Relaxed structures from a DFT study of SiF2N(CH3)2 adsorbed on Co/Si-terminated CoSi2(110)

They can include metastable forms and reference structures, such as a clean host or a free molecule. Learned potentials proposed many of the starting structures, and made any amorphous part.

A slab (C2Co30F2H6NSi61), relaxed in rev-vdW-DF2 with the first 54 atoms held:
102
Lattice="11.3475 0 0 -3.7825 10.6985 0 0 0 25" pbc="T T F"
Co 0 0 6
Si 6.935 0.446 6
Si 9.456 1.337 6
Co 5.043 1.783 6
Si 0.63 2.229 6
Si 3.152 3.12 6
Co -1.261 3.566 6
Si 5.674 4.012 6
Si 8.195 4.904 6
Co 3.783 5.349 6
Si -0.63 5.795 6
Si 1.891 6.687 6
Co -2.522 7.132 6
Si 4.413 7.578 6
Si 6.935 8.47 6
Co 2.522 8.915 6
Si -1.891 9.361 6
Si 0.63 10.253 6
Si 1.261 0.446 7.891
Co 8.195 0.892 7.891
Si 3.783 1.337 7.891
Si 6.304 2.229 7.891
Co 1.891 2.675 7.891
Si 8.826 3.12 7.891
Si 0 4.012 7.891
Co 6.935 4.458 7.891
Si 2.522 4.904 7.891
Si 5.043 5.795 7.891
Co 0.63 6.241 7.891
Si 7.565 6.687 7.891
Si -1.261 7.578 7.891
Co 5.674 8.024 7.891
Si 1.261 8.47 7.891
Si 3.782 9.361 7.891
Co -0.63 9.807 7.891
Si 6.304 10.253 7.891
Co 0 0 9.783
Si 6.935 0.446 9.783
Si 9.456 1.337 9.783
Co 5.043 1.783 9.783
Si 0.63 2.229 9.783
Si 3.152 3.12 9.783
Co -1.261 3.566 9.783
Si 5.674 4.012 9.783
Si 8.195 4.904 9.783
Co 3.783 5.349 9.783
Si -0.63 5.795 9.783
Si 1.891 6.687 9.783
Co -2.522 7.132 9.783
Si 4.413 7.578 9.783
Si 6.935 8.47 9.783
Co 2.522 8.915 9.783
Si -1.891 9.361 9.783
Si 0.63 10.253 9.783
Co 8.198 0.896 11.61
Co 6.925 4.459 11.611
Co 5.663 8.024 11.614
Co -0.616 9.8 11.646
Si 1.265 0.431 11.681
Si 3.805 1.318 11.693
Si 6.311 2.232 11.699
Si 8.814 3.123 11.678
Si -0.007 4.018 11.69
Si 2.53 4.92 11.695
Si 5.051 5.799 11.684
Co 0.637 6.248 11.671
Si 7.566 6.69 11.689
Si -1.276 7.582 11.685
Si 1.284 8.482 11.709
Si 3.775 9.371 11.699
Si 6.293 10.247 11.658
Co 1.875 2.669 11.793
Si 3.345 3.168 13.404
Si 9.434 1.335 13.534
Co 3.83 5.381 13.548
Si -0.681 5.789 13.496
Si 1.949 6.714 13.513
Si 6.895 8.443 13.539
Si -1.917 9.362 13.515
Si 0.637 10.261 13.525
Co 7.53 10.669 13.497
Si 7.046 0.466 13.582
Co 5.107 1.769 13.567
Co 10.035 3.604 13.571
Si 5.76 4.046 13.602
Si 8.129 4.904 13.563
Co 8.81 7.133 13.558
Si 4.464 7.624 13.558
Co 2.542 8.945 13.582
Si 0.547 2.204 13.681
N 0.719 2.425 15.701
Si -0.933 3.357 15.704
H 1.836 4.246 15.727
H -0.087 0.482 16.058
H 2.78 2.766 16.092
H 1.692 0.615 16.234
C 1.814 3.274 16.239
C 0.733 1.122 16.418
F 9.515 2.406 16.655
F -0.63 4.599 16.695
H 1.653 3.444 17.314
H 0.6 1.292 17.497

A slab (C2Co30F2H6NSi61), relaxed in rev-vdW-DF2 with the first 54 atoms held:
102
Lattice="11.3475 0 0 -3.7825 10.6985 0 0 0 25" pbc="T T F"
Co 0 0 6
Si 6.935 0.446 6
Si 9.456 1.337 6
Co 5.043 1.783 6
Si 0.63 2.229 6
Si 3.152 3.12 6
Co -1.261 3.566 6
Si 5.674 4.012 6
Si 8.195 4.904 6
Co 3.783 5.349 6
Si -0.63 5.795 6
Si 1.891 6.687 6
Co -2.522 7.132 6
Si 4.413 7.578 6
Si 6.935 8.47 6
Co 2.522 8.915 6
Si -1.891 9.361 6
Si 0.63 10.253 6
Si 1.261 0.446 7.891
Co 8.195 0.892 7.891
Si 3.783 1.337 7.891
Si 6.304 2.229 7.891
Co 1.891 2.675 7.891
Si 8.826 3.12 7.891
Si 0 4.012 7.891
Co 6.935 4.458 7.891
Si 2.522 4.904 7.891
Si 5.043 5.795 7.891
Co 0.63 6.241 7.891
Si 7.565 6.687 7.891
Si -1.261 7.578 7.891
Co 5.674 8.024 7.891
Si 1.261 8.47 7.891
Si 3.782 9.361 7.891
Co -0.63 9.807 7.891
Si 6.304 10.253 7.891
Co 0 0 9.783
Si 6.935 0.446 9.783
Si 9.456 1.337 9.783
Co 5.043 1.783 9.783
Si 0.63 2.229 9.783
Si 3.152 3.12 9.783
Co -1.261 3.566 9.783
Si 5.674 4.012 9.783
Si 8.195 4.904 9.783
Co 3.783 5.349 9.783
Si -0.63 5.795 9.783
Si 1.891 6.687 9.783
Co -2.522 7.132 9.783
Si 4.413 7.578 9.783
Si 6.935 8.47 9.783
Co 2.522 8.915 9.783
Si -1.891 9.361 9.783
Si 0.63 10.253 9.783
Co 1.902 2.661 11.634
Co 5.673 8.016 11.62
Co -0.632 9.791 11.604
Si 1.255 0.435 11.685
Co 8.193 0.885 11.656
Si 3.801 1.323 11.696
Si 6.303 2.247 11.681
Si 8.824 3.112 11.663
Si 0.014 3.987 11.664
Co 6.953 4.494 11.662
Si 2.52 4.901 11.683
Si 5.026 5.8 11.697
Co 0.595 6.249 11.695
Si 1.269 8.485 11.691
Si 3.778 9.345 11.69
Si 6.319 10.242 11.69
Si 7.599 6.739 11.759
Si -1.32 7.575 11.782
Si 6.916 0.448 13.507
Si 9.514 1.327 13.507
Si 0.634 2.207 13.539
Si 3.131 3.116 13.524
Co 10.083 3.554 13.509
Si 5.66 4.003 13.516
Si 8.251 4.936 13.481
Si 1.94 6.695 13.48
Si -1.79 9.453 13.538
Co 5.053 1.786 13.56
Co 3.783 5.345 13.565
Si -0.615 5.773 13.572
Si 4.437 7.596 13.579
Si 6.801 8.463 13.572
Co 2.525 8.924 13.558
Si 0.591 10.24 13.562
Co -3.762 10.648 13.565
Co 8.754 7.247 13.79
Si -0.777 6.658 15.717
N -2.47 7.184 15.944
H 8.172 5.176 16.173
F 0.129 7.904 16.171
H 6.924 6.442 16.32
H -1.979 9.237 16.271
H 7.646 8.822 16.479
C 7.966 6.182 16.559
C -2.67 8.474 16.648
F -0.512 5.524 16.829
H 8.102 6.171 17.653
H -2.505 8.345 17.73

A slab (C2Co30F2H6NSi61), relaxed in rev-vdW-DF2 with the first 54 atoms held:
102
Lattice="11.3475 0 0 -3.7825 10.6985 0 0 0 25" pbc="T T F"
Co 0 0 6
Si 6.935 0.446 6
Si 9.456 1.337 6
Co 5.043 1.783 6
Si 0.63 2.229 6
Si 3.152 3.12 6
Co -1.261 3.566 6
Si 5.674 4.012 6
Si 8.195 4.904 6
Co 3.783 5.349 6
Si -0.63 5.795 6
Si 1.891 6.687 6
Co -2.522 7.132 6
Si 4.413 7.578 6
Si 6.935 8.47 6
Co 2.522 8.915 6
Si -1.891 9.361 6
Si 0.63 10.253 6
Si 1.261 0.446 7.891
Co 8.195 0.892 7.891
Si 3.783 1.337 7.891
Si 6.304 2.229 7.891
Co 1.891 2.675 7.891
Si 8.826 3.12 7.891
Si 0 4.012 7.891
Co 6.935 4.458 7.891
Si 2.522 4.904 7.891
Si 5.043 5.795 7.891
Co 0.63 6.241 7.891
Si 7.565 6.687 7.891
Si -1.261 7.578 7.891
Co 5.674 8.024 7.891
Si 1.261 8.47 7.891
Si 3.782 9.361 7.891
Co -0.63 9.807 7.891
Si 6.304 10.253 7.891
Co 0 0 9.783
Si 6.935 0.446 9.783
Si 9.456 1.337 9.783
Co 5.043 1.783 9.783
Si 0.63 2.229 9.783
Si 3.152 3.12 9.783
Co -1.261 3.566 9.783
Si 5.674 4.012 9.783
Si 8.195 4.904 9.783
Co 3.783 5.349 9.783
Si -0.63 5.795 9.783
Si 1.891 6.687 9.783
Co -2.522 7.132 9.783
Si 4.413 7.578 9.783
Si 6.935 8.47 9.783
Co 2.522 8.915 9.783
Si -1.891 9.361 9.783
Si 0.63 10.253 9.783
Co 8.186 0.892 11.61
Co 6.923 4.461 11.612
Co 0.644 6.234 11.643
Co 5.677 8.029 11.608
Si 1.256 0.451 11.688
Si 3.792 1.353 11.695
Si 6.314 2.235 11.682
Co 1.898 2.684 11.681
Si 8.823 3.124 11.688
Si -0.017 4.019 11.684
Si 2.544 4.919 11.709
Si 5.036 5.806 11.7
Si 7.556 6.683 11.66
Si -1.257 7.563 11.682
Si 1.284 8.451 11.694
Si 3.79 9.363 11.7
Si 6.293 10.255 11.677
Co -0.645 9.801 11.793
Si 0.825 10.301 13.407
Co 5.095 1.814 13.545
Si 0.563 2.219 13.486
Si 3.225 3.156 13.506
Si 8.149 4.879 13.541
Si -0.653 5.797 13.517
Si 1.891 6.693 13.527
Co 8.794 7.105 13.5
Si 6.91 8.465 13.535
Co 11.297 0.036 13.569
Si 7.023 0.475 13.602
Si 9.389 1.338 13.562
Co 10.066 3.57 13.556
Si 5.727 4.061 13.563
Co 3.801 5.387 13.583
Si 4.532 7.604 13.585
Co 2.587 8.897 13.569
Si -1.974 9.338 13.68
H 3.108 0.672 15.741
N -1.804 9.559 15.706
Si -3.446 10.502 15.703
H -2.622 7.619 16.05
H 0.26 9.883 16.099
H -0.845 7.742 16.244
C -0.702 10.397 16.247
C -1.803 8.254 16.42
F 0.655 1.051 16.683
F 6.992 9.569 16.662
H -0.862 10.563 17.324
H -1.947 8.421 17.498

A slab (C2Co30F2H6NSi61), relaxed in rev-vdW-DF2 with the first 54 atoms held:
102
Lattice="11.3475 0 0 -3.7825 10.6985 0 0 0 25" pbc="T T F"
Co 0 0 6
Si 6.935 0.446 6
Si 9.456 1.337 6
Co 5.043 1.783 6
Si 0.63 2.229 6
Si 3.152 3.12 6
Co -1.261 3.566 6
Si 5.674 4.012 6
Si 8.195 4.904 6
Co 3.783 5.349 6
Si -0.63 5.795 6
Si 1.891 6.687 6
Co -2.522 7.132 6
Si 4.413 7.578 6
Si 6.935 8.47 6
Co 2.522 8.915 6
Si -1.891 9.361 6
Si 0.63 10.253 6
Si 1.261 0.446 7.891
Co 8.195 0.892 7.891
Si 3.783 1.337 7.891
Si 6.304 2.229 7.891
Co 1.891 2.675 7.891
Si 8.826 3.12 7.891
Si 0 4.012 7.891
Co 6.935 4.458 7.891
Si 2.522 4.904 7.891
Si 5.043 5.795 7.891
Co 0.63 6.241 7.891
Si 7.565 6.687 7.891
Si -1.261 7.578 7.891
Co 5.674 8.024 7.891
Si 1.261 8.47 7.891
Si 3.782 9.361 7.891
Co -0.63 9.807 7.891
Si 6.304 10.253 7.891
Co 0 0 9.783
Si 6.935 0.446 9.783
Si 9.456 1.337 9.783
Co 5.043 1.783 9.783
Si 0.63 2.229 9.783
Si 3.152 3.12 9.783
Co -1.261 3.566 9.783
Si 5.674 4.012 9.783
Si 8.195 4.904 9.783
Co 3.783 5.349 9.783
Si -0.63 5.795 9.783
Si 1.891 6.687 9.783
Co -2.522 7.132 9.783
Si 4.413 7.578 9.783
Si 6.935 8.47 9.783
Co 2.522 8.915 9.783
Si -1.891 9.361 9.783
Si 0.63 10.253 9.783
Co 8.19 0.88 11.617
Co 6.933 4.458 11.612
Co 5.678 8.03 11.598
Si 1.254 0.448 11.694
Si 3.793 1.347 11.687
Si 6.303 2.232 11.682
Co 1.895 2.681 11.669
Si 8.822 3.111 11.695
Si -0.017 3.999 11.694
Si 2.545 4.906 11.703
Si 5.034 5.79 11.704
Co 0.621 6.236 11.687
Si 7.561 6.685 11.695
Si -1.282 7.573 11.694
Si 1.283 8.472 11.691
Si 3.78 9.358 11.7
Co -0.617 9.804 11.709
Si 6.309 10.255 11.705
Co 5.066 1.788 13.542
Si 0.595 2.217 13.515
Si 3.206 3.141 13.518
Si -0.721 5.762 13.49
Si 1.94 6.723 13.451
Si 4.51 7.616 13.511
Si -1.978 9.331 13.493
Si 0.749 10.257 13.507
Co 11.326 0.003 13.569
Si 6.991 0.459 13.577
Si 9.375 1.31 13.574
Co 10.065 3.545 13.566
Si 5.724 4.034 13.563
Si 8.123 4.867 13.572
Co 3.791 5.393 13.614
Co 8.793 7.12 13.566
Si 6.87 8.445 13.58
Co 2.592 8.89 13.663
H 3.679 5.875 15.581
Si 2.927 8.998 15.893
H 1.126 6.25 15.997
F 4.38 9.492 16.401
C 3.758 6.452 16.588
H 4.766 6.884 16.619
N 2.743 7.442 16.712
F 1.876 9.941 16.68
C 1.411 6.887 16.869
H 0.666 7.686 16.967
H 3.652 5.667 17.354
H 1.374 6.245 17.764

A slab (C2Co30F2H6NSi61), relaxed in rev-vdW-DF2 with the first 54 atoms held:
102
Lattice="11.3475 0 0 -3.7825 10.6985 0 0 0 25" pbc="T T F"
Co 0 0 6
Si 6.935 0.446 6
Si 9.456 1.337 6
Co 5.043 1.783 6
Si 0.63 2.229 6
Si 3.152 3.12 6
Co -1.261 3.566 6
Si 5.674 4.012 6
Si 8.195 4.904 6
Co 3.783 5.349 6
Si -0.63 5.795 6
Si 1.891 6.687 6
Co -2.522 7.132 6
Si 4.413 7.578 6
Si 6.935 8.47 6
Co 2.522 8.915 6
Si -1.891 9.361 6
Si 0.63 10.253 6
Si 1.261 0.446 7.891
Co 8.195 0.892 7.891
Si 3.783 1.337 7.891
Si 6.304 2.229 7.891
Co 1.891 2.675 7.891
Si 8.826 3.12 7.891
Si 0 4.012 7.891
Co 6.935 4.458 7.891
Si 2.522 4.904 7.891
Si 5.043 5.795 7.891
Co 0.63 6.241 7.891
Si 7.565 6.687 7.891
Si -1.261 7.578 7.891
Co 5.674 8.024 7.891
Si 1.261 8.47 7.891
Si 3.782 9.361 7.891
Co -0.63 9.807 7.891
Si 6.304 10.253 7.891
Co 0 0 9.783
Si 6.935 0.446 9.783
Si 9.456 1.337 9.783
Co 5.043 1.783 9.783
Si 0.63 2.229 9.783
Si 3.152 3.12 9.783
Co -1.261 3.566 9.783
Si 5.674 4.012 9.783
Si 8.195 4.904 9.783
Co 3.783 5.349 9.783
Si -0.63 5.795 9.783
Si 1.891 6.687 9.783
Co -2.522 7.132 9.783
Si 4.413 7.578 9.783
Si 6.935 8.47 9.783
Co 2.522 8.915 9.783
Si -1.891 9.361 9.783
Si 0.63 10.253 9.783
Co 8.194 0.888 11.596
Co 1.89 2.674 11.614
Co 6.95 4.454 11.618
Co 5.685 8.048 11.622
Si 1.207 0.438 11.741
Si 3.792 1.353 11.693
Si 6.298 2.228 11.697
Si 8.84 3.122 11.703
Si -0.019 3.998 11.697
Si 2.551 4.894 11.698
Si 5.06 5.806 11.69
Co 0.624 6.226 11.705
Si 7.567 6.686 11.687
Si -1.274 7.574 11.689
Si 1.255 8.472 11.687
Si 3.776 9.363 11.695
Co -0.657 9.816 11.688
Si 6.345 10.271 11.753
Si 9.302 1.303 13.502
Si 0.728 2.287 13.483
Si -0.727 5.707 13.513
Si 1.982 6.707 13.485
Co 8.803 7.12 13.543
Si -1.98 9.355 13.518
Si 0.688 10.275 13.502
Si 6.968 0.472 13.579
Co 5.047 1.805 13.561
Si 3.146 3.119 13.556
Si 5.761 4.036 13.566
Si 8.179 4.84 13.584
Co 3.826 5.34 13.558
Si 4.476 7.593 13.57
Si 6.884 8.472 13.565
Co 2.535 8.921 13.556
Co 10.114 3.445 13.669
Co 11.305 0.105 13.772
Si 10.435 2.496 15.72
N 11.08 0.722 15.796
H 1.784 1.293 16.036
H 5.363 10.538 16.048
C 1.043 0.637 16.509
H 6.742 9.487 16.473
H -2.375 10.299 16.461
C 6.354 10.515 16.517
F 9.127 2.433 16.672
F 0.137 3.287 16.668
H 10.042 0.121 17.573
H 0.926 0.93 17.566
